Relaxed surfaces of PaC (Fm-3m)

Miller indices refer to the conventional cell with roughly a = 5.1 Å. A slab's termination, or an adsorbate's site, needn't be the most stable one. Unless it was free, the lattice is the bulk crystal's, which may come from another functional.

A (100) slab (6 C and 6 Pa atoms), relaxed in r2SCAN:
12
Lattice="3.5966 0 0 0 3.5966 0 0 0 28.2158" pbc="T T F"
Pa 1.798 1.798 7.808
C 0 0 7.899
C 1.798 1.798 10.119
Pa 0 0 10.348
Pa 1.798 1.798 12.843
C 0 0 12.862
Pa 0 0 15.372
C 1.798 1.798 15.353
Pa 1.798 1.798 17.868
C 0 0 18.097
C 1.798 1.798 20.317
Pa 0 0 20.408
